Relaxed structures from a DFT study of an ordered monolayer of the aminosilane C12H29NSi (O-H* + R-SiMe2(NMe2) → O-SiMe2R* + HNMe2, R = octyl) on α-quartz SiO2(0001) with 9.7 geminal silanols per nm²

They can include metastable forms, forms that only their symmetry keeps from distorting, and reference structures, such as a clean host or a free molecule. Many lattices were held, and may come from another functional. Learned potentials proposed many of the starting structures, and made any amorphous part.

A slab (20 C, 64 H, 60 O and 27 Si atoms), relaxed in rev-vdW-DF2 with the first 40 atoms held:
171
Lattice="6.4392 -11.153 0 8.2789 1.5933 0 0 0 42" pbc="T T F"
H 6.443 -10.45 1.009
O 6.738 -9.525 1
H 10.122 -7.263 1.009
O 10.417 -6.338 1
H 5.523 -5.67 1.009
O 5.818 -4.745 1
H 9.203 -2.483 1.009
O 9.497 -1.558 1
H 4.603 -0.89 1.009
O 4.898 0.035 1
H 8.474 -9.554 1.192
H 12.153 -6.367 1.192
H 7.554 -4.774 1.192
H 2.955 -3.181 1.192
H 6.634 0.006 1.192
O 9.381 -9.286 1.441
O 4.781 -7.693 1.441
O 8.461 -4.506 1.441
O 3.861 -2.913 1.441
O 7.541 0.274 1.441
Si 10.546 -10.185 2.098
Si 5.946 -8.591 2.098
Si 9.626 -5.405 2.098
Si 5.026 -3.812 2.098
Si 8.706 -0.625 2.098
O 11.517 -9.046 2.697
O 6.917 -7.453 2.697
O 10.597 -4.266 2.697
O 5.997 -2.673 2.697
O 1.398 -1.08 2.697
O 5.57 -9.615 3.291
O 9.25 -6.429 3.291
O 4.65 -4.835 3.291
O 8.33 -1.649 3.291
O 3.73 -0.056 3.291
Si 12.584 -8.82 3.89
Si 7.984 -7.227 3.89
Si 3.385 -5.634 3.89
Si 7.064 -2.447 3.89
Si 2.465 -0.854 3.89
O 8.486 -8.659 4.466
O 12.136 -5.471 4.498
O 7.578 -3.859 4.515
O 2.938 -2.292 4.483
O 6.629 0.913 4.509
O 11.868 -7.99 5.109
O 7.318 -6.401 5.122
O 10.961 -3.235 5.113
O 6.345 -1.614 5.098
O 1.802 -0.03 5.126
Si 8.192 -9.668 5.708
Si 11.827 -6.487 5.735
Si 7.27 -4.897 5.736
Si 2.619 -3.321 5.704
Si 6.311 -0.118 5.731
O 6.705 -9.458 6.33
O 5.768 -4.679 6.322
O 9.41 -1.536 6.332
O 4.856 0.141 6.413
O 10.393 -6.218 6.458
O 9.302 -9.384 6.871
O 4.681 -7.863 6.884
O 8.354 -4.671 6.938
O 3.724 -3.098 6.878
O 7.432 0.096 6.896
Si 6.015 -8.547 7.49
Si 5.066 -3.778 7.483
Si 8.743 -0.631 7.511
Si 10.597 -10.081 7.561
Si 9.658 -5.354 7.638
O 7.05 -7.408 7.993
O 6.11 -2.638 7.977
O 1.562 -1.127 7.991
O 11.666 -9.001 8.143
O 10.663 -4.233 8.267
O 5.655 -9.447 8.802
O 4.701 -4.688 8.782
O 8.346 -1.513 8.825
O 9.232 -6.29 8.905
O 3.683 0.203 8.851
Si 7.946 -7.189 9.348
Si 7.052 -2.398 9.296
Si 2.491 -0.808 9.291
Si 12.709 -8.761 9.379
Si 3.483 -5.547 9.442
O 3.365 -2.059 9.874
O 8.567 -8.533 10.003
O 4.239 -6.869 10.046
O 7.655 -3.716 9.993
O 7.017 1.07 9.984
H 2.994 -2.935 10.148
H 6.589 0.178 10.144
H 8.1 -9.384 10.171
H 12.137 -6.179 10.207
H 7.229 -4.594 10.163
H 5.182 -1.601 10.264
O 6.16 -1.438 10.323
H 0.545 -0.293 10.314
H 6.045 -6.541 10.361
O 7.011 -6.317 10.405
O 1.513 -0.087 10.411
O 11.971 -7.904 10.566
O 2.845 -4.636 10.646
H 10.043 -10.208 11.525
H 10.022 -6.197 11.69
Si 11.406 -8.224 12.141
H 5.219 0.437 12.119
C 10.835 -9.997 12.257
Si 2.67 -4.514 12.336
H 8.511 -2.459 12.283
H 9.033 -7.487 12.39
C 10.018 -6.997 12.448
H 2.431 -2.021 12.397
H 14.365 -9.2 12.539
H 4.049 -6.562 12.526
H 8.794 -4.201 12.461
H 4.144 -2.487 12.581
C 9.158 -3.209 12.766
C 3.11 -2.768 12.834
H 5.709 -4.632 12.889
H 5.01 -8.532 13.036
C 3.834 -5.718 13.203
H 10.413 -10.168 13.26
C 12.815 -7.891 13.341
H 10.115 -6.523 13.437
C 13.903 -8.961 13.515
H 6.429 -6.852 13.62
C 5.152 -5.113 13.717
H 1.809 -0.236 13.688
H 9.037 -3.108 13.858
H 3.006 -2.704 13.931
H 7.014 1.247 13.878
H 7.152 -9.156 14.103
H 11.562 -4.562 14.058
H 12.355 -7.675 14.327
C 6.056 -6.149 14.39
H 7.831 -4.928 14.422
H 4.931 -4.304 14.44
C 6.719 -10.101 14.485
H 4.015 -0.745 14.668
C 1.408 0.041 14.68
H 8.447 -7.325 14.973
H 9.341 -9.619 15.103
H 5.456 -6.756 15.094
C 7.248 -5.542 15.129
H 1.007 -0.892 15.122
H 6.438 -1.041 15.333
C 8.99 -10.572 15.545
H 6.262 -9.848 15.462
H 9.952 -5.381 15.602
H 11.696 -9.993 15.735
C 3.74 -0.374 15.672
C 8.167 -6.592 15.752
H 6.885 -4.848 15.912
H 10.648 -7.763 16.011
H 3.438 -1.269 16.252
C 6.171 -0.703 16.349
C 4.98 0.255 16.31
C 9.444 -6.01 16.36
H 7.616 -7.166 16.521
H 8.611 -10.306 16.55
H 12.242 -5.902 16.656
H 7.063 -0.228 16.789
C 10.418 -7.081 16.851
H 5.94 -1.601 16.946
H 9.187 -5.329 17.194
H 4.741 0.605 17.331
C 11.718 -6.51 17.413
H 9.921 -7.707 17.615
H 12.407 -7.308 17.734
H 11.526 -5.861 18.283

A slab (20 C, 64 H, 60 O and 27 Si atoms), relaxed in rev-vdW-DF2 with the first 40 atoms held:
171
Lattice="6.4392 -11.153 0 8.2789 1.5933 0 0 0 42" pbc="T T F"
H 6.443 -10.45 1.009
O 6.738 -9.525 1
H 10.122 -7.263 1.009
O 10.417 -6.338 1
H 5.523 -5.67 1.009
O 5.818 -4.745 1
H 9.203 -2.483 1.009
O 9.497 -1.558 1
H 4.603 -0.89 1.009
O 4.898 0.035 1
H 8.474 -9.554 1.192
H 12.153 -6.367 1.192
H 7.554 -4.774 1.192
H 2.955 -3.181 1.192
H 6.634 0.006 1.192
O 9.381 -9.286 1.441
O 4.781 -7.693 1.441
O 8.461 -4.506 1.441
O 3.861 -2.913 1.441
O 7.541 0.274 1.441
Si 10.546 -10.185 2.098
Si 5.946 -8.591 2.098
Si 9.626 -5.405 2.098
Si 5.026 -3.812 2.098
Si 8.706 -0.625 2.098
O 11.517 -9.046 2.697
O 6.917 -7.453 2.697
O 10.597 -4.266 2.697
O 5.997 -2.673 2.697
O 1.398 -1.08 2.697
O 5.57 -9.615 3.291
O 9.25 -6.429 3.291
O 4.65 -4.835 3.291
O 8.33 -1.649 3.291
O 3.73 -0.056 3.291
Si 12.584 -8.82 3.89
Si 7.984 -7.227 3.89
Si 3.385 -5.634 3.89
Si 7.064 -2.447 3.89
Si 2.465 -0.854 3.89
O 8.448 -8.664 4.488
O 12.164 -5.458 4.51
O 7.542 -3.881 4.49
O 2.954 -2.274 4.505
O 6.648 0.902 4.469
O 11.903 -8 5.116
O 7.293 -6.417 5.116
O 10.955 -3.204 5.104
O 6.397 -1.622 5.124
O 1.76 -0.028 5.114
Si 8.149 -9.675 5.729
Si 11.852 -6.497 5.728
Si 7.232 -4.912 5.713
Si 2.657 -3.299 5.738
Si 6.35 -0.108 5.709
O 10.356 -6.286 6.331
O 5.749 -4.728 6.35
O 4.864 0.112 6.334
O 6.701 -9.437 6.437
O 9.49 -1.436 6.438
O 9.287 -9.427 6.868
O 4.661 -7.869 6.924
O 8.339 -4.682 6.887
O 3.795 -3.083 6.883
O 7.459 0.167 6.872
Si 10.619 -10.112 7.483
Si 9.667 -5.385 7.499
Si 5.086 -3.821 7.532
Si 5.97 -8.553 7.604
Si 8.769 -0.498 7.565
O 11.676 -8.995 7.992
O 10.728 -4.271 8.011
O 6.208 -2.754 8.03
O 1.523 -0.967 8.134
O 6.993 -7.42 8.169
O 9.275 -6.286 8.799
O 4.67 -4.713 8.83
O 3.795 0.174 8.805
O 5.556 -9.444 8.908
O 8.308 -1.361 8.866
Si 3.373 -5.573 9.33
Si 7.107 -2.352 9.329
Si 2.606 -0.798 9.348
Si 12.548 -8.751 9.36
Si 8.008 -7.113 9.404
O 3.414 -2.151 9.776
O 7.957 -3.566 10.028
H 2.965 -3.007 10.046
O 8.713 -8.418 10.106
O 3.952 -6.847 10.126
O 6.715 1.101 10.096
H 8.307 -9.305 10.24
H 11.835 -6.161 10.215
H 7.594 -4.48 10.168
H 5.136 -1.798 10.24
H 6.306 0.21 10.217
H 9.78 -3.149 10.291
O 10.757 -2.977 10.312
H 10.637 -8.075 10.363
O 11.597 -7.841 10.374
O 6.097 -1.571 10.377
O 7.272 -6.16 10.509
O 1.897 -0.09 10.64
H 5.633 -8.25 11.839
H 4.689 -4.889 11.895
H 6.07 -3.752 11.982
Si 6.854 -6.116 12.157
H 2.56 -2.744 12.33
Si 2.078 -0.268 12.321
H 10.52 -9.936 12.409
C 5.661 -4.696 12.373
H 14.381 -9.304 12.516
H 4.068 -1.796 12.458
H 7.869 -0.642 12.482
H 9.036 -8.985 12.667
C 6.089 -7.743 12.709
H 8.855 -4.762 12.77
C 3.009 -1.833 12.755
C 9.524 -9.947 12.887
H 9.22 -6.506 12.866
H 6.882 -8.414 13.088
C 8.449 -5.744 13.07
C 0.385 -0.312 13.13
H 4.199 -6.917 13.384
H 5.476 -4.55 13.45
C 8.111 -0.122 13.429
H 12.357 -7.864 13.505
C 5.019 -7.533 13.798
H 6.106 -2.041 13.788
H 6.061 0.461 13.815
H 2.975 -1.936 13.852
H 8.882 -0.737 13.93
H 9.677 -10.005 13.976
H 6.92 -10.909 14.085
H 8.285 -5.718 14.161
C 12.707 -7.237 14.348
C 6.871 -0.095 14.325
H 5.44 -6.949 14.641
C 6.371 -1.488 14.709
H 10.733 -6.491 14.754
H 13.499 -7.823 14.852
H 4.371 -3.336 14.933
H 11.12 -9.116 15.222
H 7.194 -2.06 15.182
H 4.389 -0.798 15.209
H 7.103 0.479 15.244
C 11.543 -6.998 15.311
H 8.93 -7.941 15.437
C 5.162 -1.459 15.646
H 10.621 -2.978 15.775
C 10.998 -8.287 15.941
C 4.55 -2.838 15.904
H 11.852 -6.291 16.105
H 2.541 -2.088 16.181
H 9.168 -10.326 16.258
H 6.905 -9.194 16.29
C 9.523 -8.196 16.338
H 5.277 -3.476 16.442
H 5.446 -0.988 16.607
C 3.231 -2.797 16.679
H 11.609 -8.564 16.821
C 2.561 -4.167 16.779
C 8.963 -9.483 16.945
H 9.373 -7.356 17.043
C 7.461 -9.406 17.22
H 3.212 -4.894 17.292
H 9.89 -2.523 17.334
H 7.072 -10.349 17.636
H 3.407 -2.385 17.69
H 9.507 -9.719 17.878
H 7.224 -8.6 17.934

A slab (20 C, 64 H, 60 O and 27 Si atoms), relaxed in rev-vdW-DF2 with the first 40 atoms held:
171
Lattice="6.4392 -11.153 0 8.2789 1.5933 0 0 0 42" pbc="T T F"
H 6.443 -10.45 1.009
O 6.738 -9.525 1
H 10.122 -7.263 1.009
O 10.417 -6.338 1
H 5.523 -5.67 1.009
O 5.818 -4.745 1
H 9.203 -2.483 1.009
O 9.497 -1.558 1
H 4.603 -0.89 1.009
O 4.898 0.035 1
H 8.474 -9.554 1.192
H 12.153 -6.367 1.192
H 7.554 -4.774 1.192
H 2.955 -3.181 1.192
H 6.634 0.006 1.192
O 9.381 -9.286 1.441
O 4.781 -7.693 1.441
O 8.461 -4.506 1.441
O 3.861 -2.913 1.441
O 7.541 0.274 1.441
Si 10.546 -10.185 2.098
Si 5.946 -8.591 2.098
Si 9.626 -5.405 2.098
Si 5.026 -3.812 2.098
Si 8.706 -0.625 2.098
O 11.517 -9.046 2.697
O 6.917 -7.453 2.697
O 10.597 -4.266 2.697
O 5.997 -2.673 2.697
O 1.398 -1.08 2.697
O 5.57 -9.615 3.291
O 9.25 -6.429 3.291
O 4.65 -4.835 3.291
O 8.33 -1.649 3.291
O 3.73 -0.056 3.291
Si 12.584 -8.82 3.89
Si 7.984 -7.227 3.89
Si 3.385 -5.634 3.89
Si 7.064 -2.447 3.89
Si 2.465 -0.854 3.89
O 8.45 -8.663 4.488
O 12.157 -5.458 4.518
O 7.545 -3.881 4.489
O 2.953 -2.275 4.5
O 6.653 0.902 4.466
O 11.904 -8 5.117
O 7.294 -6.417 5.116
O 10.95 -3.204 5.102
O 6.399 -1.621 5.125
O 1.763 -0.027 5.116
Si 8.153 -9.674 5.731
Si 11.851 -6.499 5.737
Si 7.236 -4.911 5.712
Si 2.653 -3.299 5.733
Si 6.354 -0.107 5.707
O 5.752 -4.723 6.345
O 4.867 0.115 6.326
O 6.708 -9.433 6.442
O 10.358 -6.296 6.352
O 9.488 -1.432 6.435
O 9.294 -9.425 6.868
O 4.667 -7.87 6.926
O 8.343 -4.683 6.886
O 3.791 -3.082 6.877
O 7.46 0.17 6.873
Si 10.626 -10.112 7.48
Si 9.666 -5.385 7.512
Si 5.087 -3.812 7.522
Si 5.976 -8.552 7.61
Si 8.771 -0.494 7.564
O 11.685 -8.998 7.994
O 10.731 -4.269 8.013
O 6.201 -2.732 8.009
O 1.524 -0.965 8.139
O 6.995 -7.418 8.18
O 9.262 -6.267 8.822
O 4.679 -4.702 8.824
O 3.808 0.165 8.797
O 5.565 -9.448 8.911
O 8.311 -1.361 8.864
Si 3.389 -5.572 9.325
Si 7.104 -2.351 9.312
Si 2.62 -0.805 9.343
Si 12.553 -8.748 9.365
Si 8.004 -7.116 9.423
O 3.426 -2.163 9.76
O 7.945 -3.585 9.986
H 2.977 -3.016 10.038
O 8.735 -8.422 10.098
O 3.983 -6.85 10.101
H 7.561 -4.486 10.133
O 6.714 1.106 10.112
H 8.331 -9.308 10.247
H 11.855 -6.158 10.203
H 5.139 -1.805 10.232
H 6.308 0.213 10.219
H 9.793 -3.153 10.276
O 10.77 -2.985 10.314
H 10.636 -8.068 10.351
O 11.596 -7.833 10.368
O 6.101 -1.579 10.373
O 7.248 -6.2 10.543
O 1.931 -0.102 10.649
H 4.787 -4.929 11.999
H 6.099 -3.708 11.982
Si 7.023 -6.015 12.221
H 10.635 -9.974 12.282
H 2.591 -2.77 12.324
Si 2.175 -0.28 12.322
C 5.762 -4.655 12.43
H 8.99 -4.5 12.444
H 4.124 -1.86 12.425
H 6.742 -8.482 12.489
H 12.646 -6.31 12.532
H 7.928 -0.581 12.503
H 14.501 -9.251 12.554
H 9.482 -6.2 12.645
H 9.191 -9.016 12.7
C 3.069 -1.87 12.739
C 9.686 -9.989 12.847
C 8.691 -5.468 12.88
C 6.449 -7.594 13.078
C 0.497 -0.278 13.162
C 4.951 -7.664 13.438
H 5.609 -4.471 13.507
C 8.19 -0.077 13.453
H 4.592 -6.673 13.774
H 3.052 -1.97 13.837
H 6.152 -1.95 13.794
H 9.939 -10.081 13.916
H 10.877 -7.432 13.926
H 8.951 -0.715 13.942
H 6.161 0.556 13.865
H 7.048 -7.653 14.01
H 8.667 -5.351 13.976
H 7.056 -10.88 14.117
H 13.273 -8.086 14.239
C 6.959 -0.03 14.36
C 12.911 -7.087 14.538
C 6.426 -1.416 14.723
C 11.418 -7.167 14.853
H 4.445 -3.273 14.977
H 11.047 -6.165 15.149
H 9.027 -8.409 15.248
H 7.236 -2.011 15.189
H 4.44 -0.728 15.209
H 7.216 0.521 15.286
H 5.191 -8.41 15.455
H 11.435 -9.182 15.626
C 5.217 -1.376 15.659
H 10.709 -2.915 15.826
C 11.063 -8.187 15.935
C 4.614 -2.753 15.939
C 9.561 -8.278 16.208
H 2.597 -2.014 16.188
H 7.178 -9.777 16.346
H 5.342 -3.374 16.495
H 9.199 -7.317 16.623
H 5.498 -0.888 16.612
C 3.29 -2.707 16.703
H 9.591 -10.366 16.759
C 2.634 -4.083 16.823
H 11.598 -7.942 16.872
C 9.172 -9.42 17.149
C 7.66 -9.564 17.315
H 3.292 -4.788 17.356
H 9.959 -2.442 17.37
H 7.212 -8.637 17.707
H 3.455 -2.276 17.707
H 7.399 -10.382 18.004
H 9.647 -9.262 18.134

A slab (20 H, 60 O and 25 Si atoms), relaxed in rev-vdW-DF2 with the first 40 atoms held:
105
Lattice="6.4392 -11.153 0 8.2789 1.5933 0 0 0 42" pbc="T T F"
H 6.443 -10.45 1.009
O 6.738 -9.525 1
H 10.122 -7.263 1.009
O 10.417 -6.338 1
H 5.523 -5.67 1.009
O 5.818 -4.745 1
H 9.203 -2.483 1.009
O 9.497 -1.558 1
H 4.603 -0.89 1.009
O 4.898 0.035 1
H 8.474 -9.554 1.192
H 12.153 -6.367 1.192
H 7.554 -4.774 1.192
H 2.955 -3.181 1.192
H 6.634 0.006 1.192
O 9.381 -9.286 1.441
O 4.781 -7.693 1.441
O 8.461 -4.506 1.441
O 3.861 -2.913 1.441
O 7.541 0.274 1.441
Si 10.546 -10.185 2.098
Si 5.946 -8.591 2.098
Si 9.626 -5.405 2.098
Si 5.026 -3.812 2.098
Si 8.706 -0.625 2.098
O 11.517 -9.046 2.697
O 6.917 -7.453 2.697
O 10.597 -4.266 2.697
O 5.997 -2.673 2.697
O 1.398 -1.08 2.697
O 5.57 -9.615 3.291
O 9.25 -6.429 3.291
O 4.65 -4.835 3.291
O 8.33 -1.649 3.291
O 3.73 -0.056 3.291
Si 12.584 -8.82 3.89
Si 7.984 -7.227 3.89
Si 3.385 -5.634 3.89
Si 7.064 -2.447 3.89
Si 2.465 -0.854 3.89
O 8.464 -8.657 4.492
O 12.144 -5.47 4.492
O 7.543 -3.878 4.491
O 2.945 -2.284 4.492
O 6.624 0.903 4.493
O 11.899 -7.997 5.118
O 7.299 -6.405 5.118
O 10.98 -3.217 5.118
O 6.38 -1.625 5.119
O 1.782 -0.031 5.119
Si 8.181 -9.679 5.728
Si 11.861 -6.493 5.728
Si 7.259 -4.9 5.727
Si 2.663 -3.305 5.728
Si 6.341 -0.12 5.728
O 6.716 -9.476 6.407
O 10.395 -6.288 6.407
O 5.794 -4.695 6.406
O 9.476 -1.506 6.407
O 4.875 0.084 6.406
O 9.317 -9.428 6.869
O 4.718 -7.836 6.87
O 8.396 -4.647 6.868
O 3.798 -3.053 6.87
O 7.476 0.131 6.872
Si 10.624 -10.118 7.537
Si 6.024 -8.527 7.539
Si 9.703 -5.336 7.536
Si 5.104 -3.745 7.538
Si 8.784 -0.558 7.54
O 11.71 -9.021 8.042
O 7.111 -7.431 8.044
O 10.788 -4.239 8.041
O 6.191 -2.651 8.044
O 1.588 -1.053 8.048
O 5.584 -9.348 8.877
O 9.261 -6.155 8.875
O 4.664 -4.567 8.876
O 8.345 -1.381 8.876
O 3.746 0.215 8.875
Si 12.602 -8.666 9.366
Si 8.005 -7.07 9.366
Si 3.404 -5.479 9.365
Si 7.085 -2.293 9.367
Si 2.487 -0.697 9.368
O 8.757 -8.316 10.104
O 4.149 -6.729 10.1
O 7.832 -3.541 10.105
O 3.233 -1.946 10.106
O 6.906 1.237 10.105
H 8.353 -9.205 10.289
H 12.022 -6.026 10.282
H 7.426 -4.43 10.288
H 2.826 -2.835 10.288
H 6.501 0.347 10.285
H 10.693 -7.954 10.372
O 11.661 -7.75 10.367
H 6.093 -6.364 10.37
O 7.061 -6.159 10.368
H 9.775 -3.177 10.374
O 10.742 -2.972 10.369
H 5.175 -1.584 10.374
O 6.143 -1.38 10.369
H 0.582 0.015 10.381
O 1.55 0.219 10.374
